Relaxed structures from a DFT study of the ligand transfer F* + HCl → Cl* + HF, which hands Cl to a top Al atom (originally bonded to 5 F) on amorphous AlF3

They can include metastable forms and reference structures, such as a clean host or a free molecule. Learned potentials proposed many of the starting structures, and made any amorphous part.

A slab (26 Al and 78 F atoms), relaxed in r2SCAN+rVV10 with the first 46 atoms held:
104
Lattice="11.8 0 0 0 11.8 0 0 0 25" pbc="T T F"
F 4.232 4.825 6
F 7.532 1.779 6.13
F 10.342 5.325 6.443
F 2.016 9.974 6.829
F 7.903 9.888 6.899
Al 4.697 4.267 7.444
F 6.122 3.341 7.53
Al 11.364 5.458 7.707
F 3.71 11.646 7.723
Al 7.35 1.844 7.753
F 1.009 4.67 7.779
F 11.747 7.155 7.963
F 8.115 0.281 8.149
F 3.412 3.431 8.271
Al 2.283 10.611 8.316
F 5.844 1.202 8.478
F 8.47 3.032 8.482
Al 7.776 10.323 8.475
F 5.192 5.487 8.572
F 8.336 5.902 8.649
F 10.634 9.55 8.709
F 6.002 10.549 8.81
F 1.229 0.101 8.916
F 10.462 4.67 9.047
F 7.917 8.578 9.028
F 1.334 9.37 9.172
Al 4.735 11.797 9.189
F 10.519 0.716 9.45
Al 11.653 8.364 9.37
F 3.644 1.397 9.634
Al 8.75 4.389 9.651
F 3.485 10.546 9.693
F 10.215 7.314 9.765
F 1.349 2.265 10.023
F 6.98 4.283 10.031
F 1.316 7.132 9.981
Al 8.42 7.184 9.966
Al 3.026 3.008 10.056
Al 0.193 0.911 10.197
F 8.186 10.702 10.195
F 4.612 3.821 10.345
F 2.213 4.594 10.252
F 6.625 6.798 10.317
F 7.722 1.379 10.414
Al 5.566 5.362 10.387
F 4.015 6.357 10.532
F 5.322 0.179 10.878
F 8.839 5.691 10.893
F 9.294 3.355 11.012
Al 2.307 6.219 11.119
F 11.46 8.99 11.112
F 0.519 11.391 11.333
Al 8.423 0.207 11.39
F 8.627 8.208 11.446
F 11.197 1.864 11.515
F 3.238 2.47 11.795
F 0.752 5.856 11.905
F 9.886 11.084 11.889
F 5.311 9.756 12.054
F 5.819 5.045 12.157
F 2.485 7.556 12.306
F 3.094 5.128 12.428
Al 11.396 10.172 12.443
F 7.105 11.57 12.494
F 3.435 11.678 12.546
F 8.933 1.438 12.61
Al 10.046 2.809 12.58
F 11.128 4.184 12.572
F 5.279 7.344 12.641
Al 5.284 11.473 12.601
F 10.22 6.65 12.778
F 7.62 6.546 12.894
F 1.35 1.744 13.048
F 1.112 9.479 13.076
Al 8.872 7.833 13.186
Al 3.153 1.525 13.323
F 4.977 1.291 13.425
Al 11.634 5.689 13.398
F 10.158 9.116 13.37
F 7.423 8.92 13.537
Al 6.072 6.057 13.647
Al 5.525 8.846 13.62
F 8.976 3.858 13.691
F 11.603 11.407 13.797
F 10.919 2.111 14.01
F 0.526 7.185 14.011
Al 2.064 8.201 14.024
F 3.767 8.867 13.965
Al 2.992 4.911 14.122
F 1.243 4.708 14.181
F 5.516 10.583 14.193
F 3.225 3.145 14.251
F 4.718 5.142 14.411
Al 0.52 1.058 14.492
F 2.394 0.709 14.73
F 7.121 5.12 14.733
F 2.81 6.566 14.67
F 10.686 5.266 14.831
F 8.909 6.974 14.824
F 5.897 7.496 14.816
Al 8.902 5.127 15.013
F 1.749 8.878 15.508
F 0.286 1.234 16.102
F 8.869 4.579 16.554

A slab (26 Al, 1 Cl, 78 F and 1 H atoms), relaxed in r2SCAN+rVV10 with the first 46 atoms held:
106
Lattice="11.8 0 0 0 11.8 0 0 0 25" pbc="T T F"
F 4.232 4.825 6
F 7.532 1.779 6.13
F 10.342 5.325 6.443
F 2.016 9.974 6.829
F 7.903 9.888 6.899
Al 4.697 4.267 7.444
F 6.122 3.341 7.53
Al 11.364 5.458 7.707
F 3.71 11.646 7.723
Al 7.35 1.844 7.753
F 1.009 4.67 7.779
F 11.747 7.155 7.963
F 8.115 0.281 8.149
F 3.412 3.431 8.271
Al 2.283 10.611 8.316
F 5.844 1.202 8.478
F 8.47 3.032 8.482
Al 7.776 10.323 8.475
F 5.192 5.487 8.572
F 8.336 5.902 8.649
F 10.634 9.55 8.709
F 6.002 10.549 8.81
F 1.229 0.101 8.916
F 10.462 4.67 9.047
F 7.917 8.578 9.028
F 1.334 9.37 9.172
Al 4.735 11.797 9.189
F 10.519 0.716 9.45
Al 11.653 8.364 9.37
F 3.644 1.397 9.634
Al 8.75 4.389 9.651
F 3.485 10.546 9.693
F 10.215 7.314 9.765
F 1.349 2.265 10.023
F 6.98 4.283 10.031
F 1.316 7.132 9.981
Al 8.42 7.184 9.966
Al 3.026 3.008 10.056
Al 0.193 0.911 10.197
F 8.186 10.702 10.195
F 4.612 3.821 10.345
F 2.213 4.594 10.252
F 6.625 6.798 10.317
F 7.722 1.379 10.414
Al 5.566 5.362 10.387
F 4.015 6.357 10.532
F 5.346 0.17 10.866
F 8.839 5.69 10.895
F 9.263 3.342 11
Al 2.306 6.21 11.148
F 11.453 9.014 11.121
Al 8.421 0.206 11.387
F 8.614 8.211 11.448
F 0.516 11.411 11.363
F 11.171 1.868 11.508
F 3.282 2.449 11.754
F 0.714 5.869 11.872
F 9.892 11.106 11.913
F 5.315 9.732 12.041
F 5.812 5.037 12.159
F 2.452 7.585 12.297
F 11.07 4.198 12.535
F 3.053 5.151 12.509
Al 11.39 10.188 12.464
F 7.117 11.54 12.491
F 3.451 11.659 12.484
F 8.903 1.442 12.614
Al 10.007 2.817 12.559
F 5.253 7.333 12.646
Al 5.298 11.445 12.578
F 10.195 6.666 12.775
F 7.597 6.546 12.907
F 1.371 1.791 12.953
F 1.087 9.506 13.112
Al 8.85 7.838 13.189
Al 3.182 1.501 13.253
F 4.996 1.251 13.404
Al 11.613 5.692 13.367
F 10.141 9.136 13.383
F 7.407 8.917 13.546
Al 5.503 8.831 13.618
F 8.943 3.852 13.687
Al 6.036 6.041 13.652
F 11.631 11.478 13.87
F 10.885 2.108 13.99
F 0.497 7.188 13.998
Al 2.047 8.19 14.027
F 3.747 8.879 13.963
F 3.248 3.078 14.147
F 1.178 4.68 14.093
F 5.508 10.57 14.182
Al 2.942 4.871 14.257
Al 0.573 1.188 14.402
F 4.698 5.138 14.432
F 2.366 0.635 14.619
F 7.102 5.122 14.745
F 2.778 6.591 14.654
F 10.662 5.265 14.806
F 8.893 6.979 14.831
F 5.874 7.494 14.821
Al 8.882 5.132 15
F 1.728 8.869 15.516
F 0.702 1.983 15.883
H 1.716 3.267 16.354
F 8.873 4.565 16.539
Cl 2.517 4.289 16.632

A slab (26 Al, 1 Cl, 78 F and 1 H atoms), relaxed in r2SCAN+rVV10 with the first 46 atoms held:
106
Lattice="11.8 0 0 0 11.8 0 0 0 25" pbc="T T F"
F 4.232 4.825 6
F 7.532 1.779 6.13
F 10.342 5.325 6.443
F 2.016 9.974 6.829
F 7.903 9.888 6.899
Al 4.697 4.267 7.444
F 6.122 3.341 7.53
Al 11.364 5.458 7.707
F 3.71 11.646 7.723
Al 7.35 1.844 7.753
F 1.009 4.67 7.779
F 11.747 7.155 7.963
F 8.115 0.281 8.149
F 3.412 3.431 8.271
Al 2.283 10.611 8.316
F 5.844 1.202 8.478
F 8.47 3.032 8.482
Al 7.776 10.323 8.475
F 5.192 5.487 8.572
F 8.336 5.902 8.649
F 10.634 9.55 8.709
F 6.002 10.549 8.81
F 1.229 0.101 8.916
F 10.462 4.67 9.047
F 7.917 8.578 9.028
F 1.334 9.37 9.172
Al 4.735 11.797 9.189
F 10.519 0.716 9.45
Al 11.653 8.364 9.37
F 3.644 1.397 9.634
Al 8.75 4.389 9.651
F 3.485 10.546 9.693
F 10.215 7.314 9.765
F 1.349 2.265 10.023
F 6.98 4.283 10.031
F 1.316 7.132 9.981
Al 8.42 7.184 9.966
Al 3.026 3.008 10.056
Al 0.193 0.911 10.197
F 8.186 10.702 10.195
F 4.612 3.821 10.345
F 2.213 4.594 10.252
F 6.625 6.798 10.317
F 7.722 1.379 10.414
Al 5.566 5.362 10.387
F 4.015 6.357 10.532
F 5.33 0.184 10.873
F 8.838 5.692 10.894
F 9.282 3.351 11.01
Al 2.308 6.212 11.136
F 11.461 8.994 11.118
F 0.517 11.395 11.339
Al 8.424 0.209 11.388
F 8.623 8.215 11.443
F 11.19 1.868 11.511
F 3.239 2.461 11.78
F 0.732 5.871 11.886
F 9.886 11.088 11.886
F 5.321 9.761 12.041
F 5.823 5.048 12.152
F 2.467 7.59 12.279
Al 11.388 10.18 12.442
F 3.062 5.147 12.49
F 7.111 11.57 12.494
F 3.44 11.672 12.529
F 8.932 1.439 12.613
Al 10.039 2.815 12.574
F 11.103 4.199 12.555
F 5.273 7.353 12.633
Al 5.29 11.475 12.591
F 10.208 6.663 12.775
F 7.614 6.555 12.895
F 1.346 1.735 13.024
F 1.104 9.507 13.096
Al 8.864 7.843 13.182
Al 3.153 1.517 13.299
F 4.981 1.285 13.414
Al 11.627 5.699 13.38
F 10.15 9.127 13.372
F 7.417 8.926 13.536
Al 6.059 6.061 13.637
Al 5.518 8.853 13.607
F 8.966 3.859 13.698
F 11.584 11.421 13.805
F 3.757 8.905 13.94
F 10.921 2.127 14.004
F 0.515 7.202 13.996
Al 2.062 8.215 13.996
F 3.226 3.112 14.21
F 1.208 4.721 14.151
Al 2.972 4.899 14.226
F 5.519 10.588 14.187
F 4.724 5.15 14.397
Al 0.522 1.073 14.474
F 2.82 6.623 14.618
F 2.389 0.693 14.707
F 7.116 5.137 14.735
F 10.676 5.284 14.821
F 8.902 6.991 14.825
F 5.879 7.509 14.812
Al 8.895 5.142 15.004
F 1.765 8.836 15.519
F 0.322 1.292 16.088
F 8.87 4.612 16.555
Cl 2.795 4.601 16.726
H 2.57 5.854 16.937

A slab (26 Al, 1 Cl and 77 F atoms), relaxed in r2SCAN+rVV10 with the first 46 atoms held:
104
Lattice="11.8 0 0 0 11.8 0 0 0 25" pbc="T T F"
F 4.232 4.825 6
F 7.532 1.779 6.13
F 10.342 5.325 6.443
F 2.016 9.974 6.829
F 7.903 9.888 6.899
Al 4.697 4.267 7.444
F 6.122 3.341 7.53
Al 11.364 5.458 7.707
F 3.71 11.646 7.723
Al 7.35 1.844 7.753
F 1.009 4.67 7.779
F 11.747 7.155 7.963
F 8.115 0.281 8.149
F 3.412 3.431 8.271
Al 2.283 10.611 8.316
F 5.844 1.202 8.478
F 8.47 3.032 8.482
Al 7.776 10.323 8.475
F 5.192 5.487 8.572
F 8.336 5.902 8.649
F 10.634 9.55 8.709
F 6.002 10.549 8.81
F 1.229 0.101 8.916
F 10.462 4.67 9.047
F 7.917 8.578 9.028
F 1.334 9.37 9.172
Al 4.735 11.797 9.189
F 10.519 0.716 9.45
Al 11.653 8.364 9.37
F 3.644 1.397 9.634
Al 8.75 4.389 9.651
F 3.485 10.546 9.693
F 10.215 7.314 9.765
F 1.349 2.265 10.023
F 6.98 4.283 10.031
F 1.316 7.132 9.981
Al 8.42 7.184 9.966
Al 3.026 3.008 10.056
Al 0.193 0.911 10.197
F 8.186 10.702 10.195
F 4.612 3.821 10.345
F 2.213 4.594 10.252
F 6.625 6.798 10.317
F 7.722 1.379 10.414
Al 5.566 5.362 10.387
F 4.015 6.357 10.532
F 5.322 0.178 10.878
F 8.839 5.691 10.893
F 9.292 3.355 11.014
Al 2.307 6.219 11.119
F 11.46 8.99 11.112
F 0.518 11.391 11.334
Al 8.422 0.207 11.391
F 8.628 8.209 11.445
F 11.197 1.865 11.515
F 3.237 2.47 11.796
F 0.751 5.856 11.902
F 9.887 11.084 11.889
F 5.308 9.755 12.055
F 5.818 5.045 12.155
F 2.484 7.556 12.307
F 3.093 5.128 12.428
Al 11.395 10.171 12.443
F 7.105 11.57 12.494
F 3.435 11.679 12.545
F 8.932 1.438 12.611
Al 10.047 2.808 12.582
F 11.126 4.184 12.572
F 5.274 7.344 12.642
Al 5.283 11.473 12.601
F 10.22 6.652 12.775
F 7.616 6.55 12.888
F 1.35 1.746 13.05
F 1.111 9.479 13.076
Al 8.87 7.832 13.185
Al 3.154 1.525 13.323
F 4.978 1.292 13.425
Al 11.632 5.691 13.394
F 10.156 9.115 13.37
F 7.422 8.921 13.536
Al 6.071 6.057 13.642
Al 5.526 8.845 13.622
F 8.981 3.854 13.705
F 11.603 11.407 13.798
F 10.921 2.11 14.011
F 0.524 7.186 14.009
Al 2.063 8.201 14.025
F 3.767 8.864 13.971
Al 2.989 4.912 14.122
F 1.24 4.708 14.179
F 5.515 10.583 14.194
F 3.224 3.146 14.252
F 4.717 5.145 14.407
Al 0.522 1.057 14.493
F 2.398 0.708 14.73
F 7.123 5.11 14.718
F 2.807 6.565 14.673
F 10.683 5.271 14.829
F 8.904 6.97 14.821
F 5.905 7.491 14.815
Al 8.9 5.119 15.039
F 1.743 8.877 15.509
F 0.293 1.234 16.104
Cl 8.853 4.457 17.011

A slab (26 Al, 1 Cl and 77 F atoms), relaxed in r2SCAN+rVV10 with the first 46 atoms held:
104
Lattice="11.8 0 0 0 11.8 0 0 0 30" pbc="T T F"
F 4.232 4.825 6
F 7.532 1.779 6.13
F 10.342 5.325 6.443
F 2.016 9.974 6.829
F 7.903 9.888 6.899
Al 4.697 4.267 7.444
F 6.122 3.341 7.53
Al 11.364 5.458 7.707
F 3.71 11.646 7.723
Al 7.35 1.844 7.753
F 1.009 4.67 7.779
F 11.747 7.155 7.963
F 8.115 0.281 8.149
F 3.412 3.431 8.271
Al 2.283 10.611 8.316
F 5.844 1.202 8.478
F 8.47 3.032 8.482
Al 7.776 10.323 8.475
F 5.192 5.487 8.572
F 8.336 5.902 8.649
F 10.634 9.55 8.709
F 6.002 10.549 8.81
F 1.229 0.101 8.916
F 10.462 4.67 9.047
F 7.917 8.578 9.028
F 1.334 9.37 9.172
Al 4.735 11.797 9.189
F 10.519 0.716 9.45
Al 11.653 8.364 9.37
F 3.644 1.397 9.634
Al 8.75 4.389 9.651
F 3.485 10.546 9.693
F 10.215 7.314 9.765
F 1.349 2.265 10.023
F 6.98 4.283 10.031
F 1.316 7.132 9.981
Al 8.42 7.184 9.966
Al 3.026 3.008 10.056
Al 0.193 0.911 10.197
F 8.186 10.702 10.195
F 4.612 3.821 10.345
F 2.213 4.594 10.252
F 6.625 6.798 10.317
F 7.722 1.379 10.414
Al 5.566 5.362 10.387
F 4.015 6.357 10.532
F 5.322 0.178 10.879
F 8.839 5.691 10.893
F 9.294 3.355 11.012
Al 2.307 6.219 11.119
F 11.459 8.989 11.113
F 0.518 11.39 11.334
Al 8.423 0.207 11.39
F 8.628 8.208 11.446
F 11.197 1.864 11.515
F 3.237 2.469 11.796
F 0.753 5.856 11.903
F 9.886 11.083 11.89
F 5.312 9.756 12.054
F 5.818 5.045 12.156
F 2.484 7.556 12.307
F 3.095 5.128 12.428
Al 11.395 10.171 12.443
F 7.105 11.571 12.494
F 3.435 11.678 12.546
F 8.933 1.438 12.61
Al 10.046 2.809 12.58
F 11.129 4.183 12.571
F 5.276 7.345 12.641
Al 5.284 11.473 12.601
F 10.222 6.651 12.776
F 7.617 6.549 12.891
F 1.349 1.745 13.048
F 1.111 9.479 13.077
Al 8.871 7.829 13.187
Al 3.152 1.524 13.323
F 4.976 1.292 13.425
Al 11.634 5.69 13.395
F 10.157 9.114 13.371
F 7.424 8.918 13.539
Al 6.071 6.057 13.644
Al 5.525 8.846 13.621
F 8.978 3.859 13.692
F 11.602 11.407 13.798
F 10.919 2.112 14.01
F 0.526 7.184 14.011
Al 2.064 8.201 14.024
F 3.767 8.867 13.965
Al 2.992 4.911 14.122
F 1.243 4.709 14.18
F 5.517 10.583 14.194
F 3.225 3.145 14.252
F 4.72 5.142 14.411
Al 0.519 1.058 14.492
F 2.394 0.71 14.732
F 7.123 5.116 14.725
F 2.811 6.565 14.671
F 10.685 5.266 14.828
F 8.907 6.962 14.824
F 5.897 7.494 14.816
Al 8.902 5.113 15.036
F 1.749 8.876 15.509
F 0.286 1.236 16.103
Cl 8.861 4.396 16.991

A slab (26 Al, 1 Cl and 77 F atoms), relaxed in r2SCAN+rVV10 with the first 46 atoms held:
104
Lattice="11.8 0 0 0 11.8 0 0 0 30" pbc="T T F"
F 4.232 4.825 6
F 7.532 1.779 6.13
F 10.342 5.325 6.443
F 2.016 9.974 6.829
F 7.903 9.888 6.899
Al 4.697 4.267 7.444
F 6.122 3.341 7.53
Al 11.364 5.458 7.707
F 3.71 11.646 7.723
Al 7.35 1.844 7.753
F 1.009 4.67 7.779
F 11.747 7.155 7.963
F 8.115 0.281 8.149
F 3.412 3.431 8.271
Al 2.283 10.611 8.316
F 5.844 1.202 8.478
F 8.47 3.032 8.482
Al 7.776 10.323 8.475
F 5.192 5.487 8.572
F 8.336 5.902 8.649
F 10.634 9.55 8.709
F 6.002 10.549 8.81
F 1.229 0.101 8.916
F 10.462 4.67 9.047
F 7.917 8.578 9.028
F 1.334 9.37 9.172
Al 4.735 11.797 9.189
F 10.519 0.716 9.45
Al 11.653 8.364 9.37
F 3.644 1.397 9.634
Al 8.75 4.389 9.651
F 3.485 10.546 9.693
F 10.215 7.314 9.765
F 1.349 2.265 10.023
F 6.98 4.283 10.031
F 1.316 7.132 9.981
Al 8.42 7.184 9.966
Al 3.026 3.008 10.056
Al 0.193 0.911 10.197
F 8.186 10.702 10.195
F 4.612 3.821 10.345
F 2.213 4.594 10.252
F 6.625 6.798 10.317
F 7.722 1.379 10.414
Al 5.566 5.362 10.387
F 4.015 6.357 10.532
F 5.321 0.184 10.875
F 8.835 5.691 10.902
F 9.293 3.338 10.993
Al 2.298 6.216 11.124
F 11.47 8.996 11.106
F 0.547 11.395 11.33
Al 8.42 0.203 11.386
F 11.205 1.859 11.514
F 8.623 8.202 11.451
F 3.24 2.477 11.795
F 9.911 11.105 11.849
F 0.735 5.866 11.917
F 5.268 9.761 12.043
F 5.857 5.058 12.161
F 2.473 7.546 12.318
F 3.09 5.126 12.428
Al 11.414 10.193 12.426
F 11.095 4.193 12.541
F 7.098 11.564 12.486
F 3.424 11.692 12.534
F 8.938 1.417 12.606
Al 10.043 2.793 12.56
F 5.31 7.339 12.634
Al 5.273 11.475 12.594
F 10.189 6.668 12.858
F 7.676 6.558 13.008
F 1.352 1.773 13.052
F 1.103 9.467 13.085
Al 8.87 7.909 13.204
Al 3.153 1.532 13.321
F 10.162 9.179 13.335
F 4.975 1.294 13.421
Al 11.608 5.672 13.412
F 7.378 8.968 13.478
F 8.929 3.784 13.649
Al 5.504 8.847 13.606
Al 6.09 6.055 13.67
F 11.617 11.427 13.783
F 10.919 2.122 14.001
F 0.51 7.159 14.043
Al 2.046 8.187 14.037
F 3.751 8.849 13.965
Al 2.986 4.908 14.121
F 1.235 4.692 14.17
F 5.488 10.587 14.185
F 3.232 3.147 14.257
F 4.715 5.151 14.404
Al 0.522 1.077 14.49
F 2.391 0.713 14.725
F 7.108 5.047 14.748
F 2.795 6.554 14.685
F 10.656 5.128 14.816
F 5.881 7.502 14.816
Al 8.88 4.91 15.073
Cl 8.948 7.246 15.426
F 1.739 8.869 15.519
F 0.291 1.263 16.099
F 8.855 4.112 16.498

A slab (26 Al, 1 Cl and 77 F atoms), relaxed in r2SCAN+rVV10 with the first 46 atoms held:
104
Lattice="11.8 0 0 0 11.8 0 0 0 30" pbc="T T F"
F 4.232 4.825 6
F 7.532 1.779 6.13
F 10.342 5.325 6.443
F 2.016 9.974 6.829
F 7.903 9.888 6.899
Al 4.697 4.267 7.444
F 6.122 3.341 7.53
Al 11.364 5.458 7.707
F 3.71 11.646 7.723
Al 7.35 1.844 7.753
F 1.009 4.67 7.779
F 11.747 7.155 7.963
F 8.115 0.281 8.149
F 3.412 3.431 8.271
Al 2.283 10.611 8.316
F 5.844 1.202 8.478
F 8.47 3.032 8.482
Al 7.776 10.323 8.475
F 5.192 5.487 8.572
F 8.336 5.902 8.649
F 10.634 9.55 8.709
F 6.002 10.549 8.81
F 1.229 0.101 8.916
F 10.462 4.67 9.047
F 7.917 8.578 9.028
F 1.334 9.37 9.172
Al 4.735 11.797 9.189
F 10.519 0.716 9.45
Al 11.653 8.364 9.37
F 3.644 1.397 9.634
Al 8.75 4.389 9.651
F 3.485 10.546 9.693
F 10.215 7.314 9.765
F 1.349 2.265 10.023
F 6.98 4.283 10.031
F 1.316 7.132 9.981
Al 8.42 7.184 9.966
Al 3.026 3.008 10.056
Al 0.193 0.911 10.197
F 8.186 10.702 10.195
F 4.612 3.821 10.345
F 2.213 4.594 10.252
F 6.625 6.798 10.317
F 7.722 1.379 10.414
Al 5.566 5.362 10.387
F 4.015 6.357 10.532
F 5.334 0.221 10.865
F 8.832 5.69 10.902
F 9.323 3.333 10.986
Al 2.29 6.213 11.126
F 11.475 8.982 11.109
F 0.538 11.4 11.327
Al 8.435 0.192 11.363
F 8.604 8.218 11.441
F 11.255 1.904 11.5
F 3.236 2.499 11.797
F 9.915 11.052 11.812
F 0.721 5.839 11.926
F 5.301 9.825 12.027
F 5.829 5.117 12.187
F 2.461 7.554 12.299
F 3.073 5.135 12.438
Al 11.408 10.187 12.422
F 7.114 11.605 12.486
F 3.448 11.73 12.539
F 9.039 1.343 12.563
Al 10.079 2.764 12.551
F 5.294 7.408 12.638
Al 5.293 11.539 12.586
F 11.008 4.237 12.662
F 10.19 6.722 12.801
F 1.369 1.741 13.047
F 7.637 6.58 13.007
F 1.12 9.505 13.057
Al 8.856 7.926 13.188
Al 3.162 1.563 13.328
F 4.987 1.355 13.415
Al 11.578 5.743 13.433
F 10.158 9.181 13.356
F 7.393 8.993 13.497
Al 5.484 8.933 13.592
Al 6.05 6.159 13.714
F 11.611 11.42 13.781
Cl 8.464 3.676 13.939
F 3.716 8.957 13.888
F 10.968 2.108 13.992
F 0.51 7.232 14.01
Al 2.053 8.239 14.011
Al 2.967 4.95 14.133
F 1.206 4.764 14.216
F 5.49 10.658 14.177
F 3.202 3.186 14.262
F 4.711 5.181 14.415
Al 0.545 1.051 14.499
F 2.419 0.738 14.745
F 2.809 6.613 14.661
F 5.784 7.668 14.832
F 10.599 5.403 14.888
F 8.948 7.273 14.894
F 7.035 5.577 15.107
Al 8.84 5.507 15.314
F 1.748 8.911 15.499
F 0.286 1.219 16.107
F 8.924 5.194 16.914
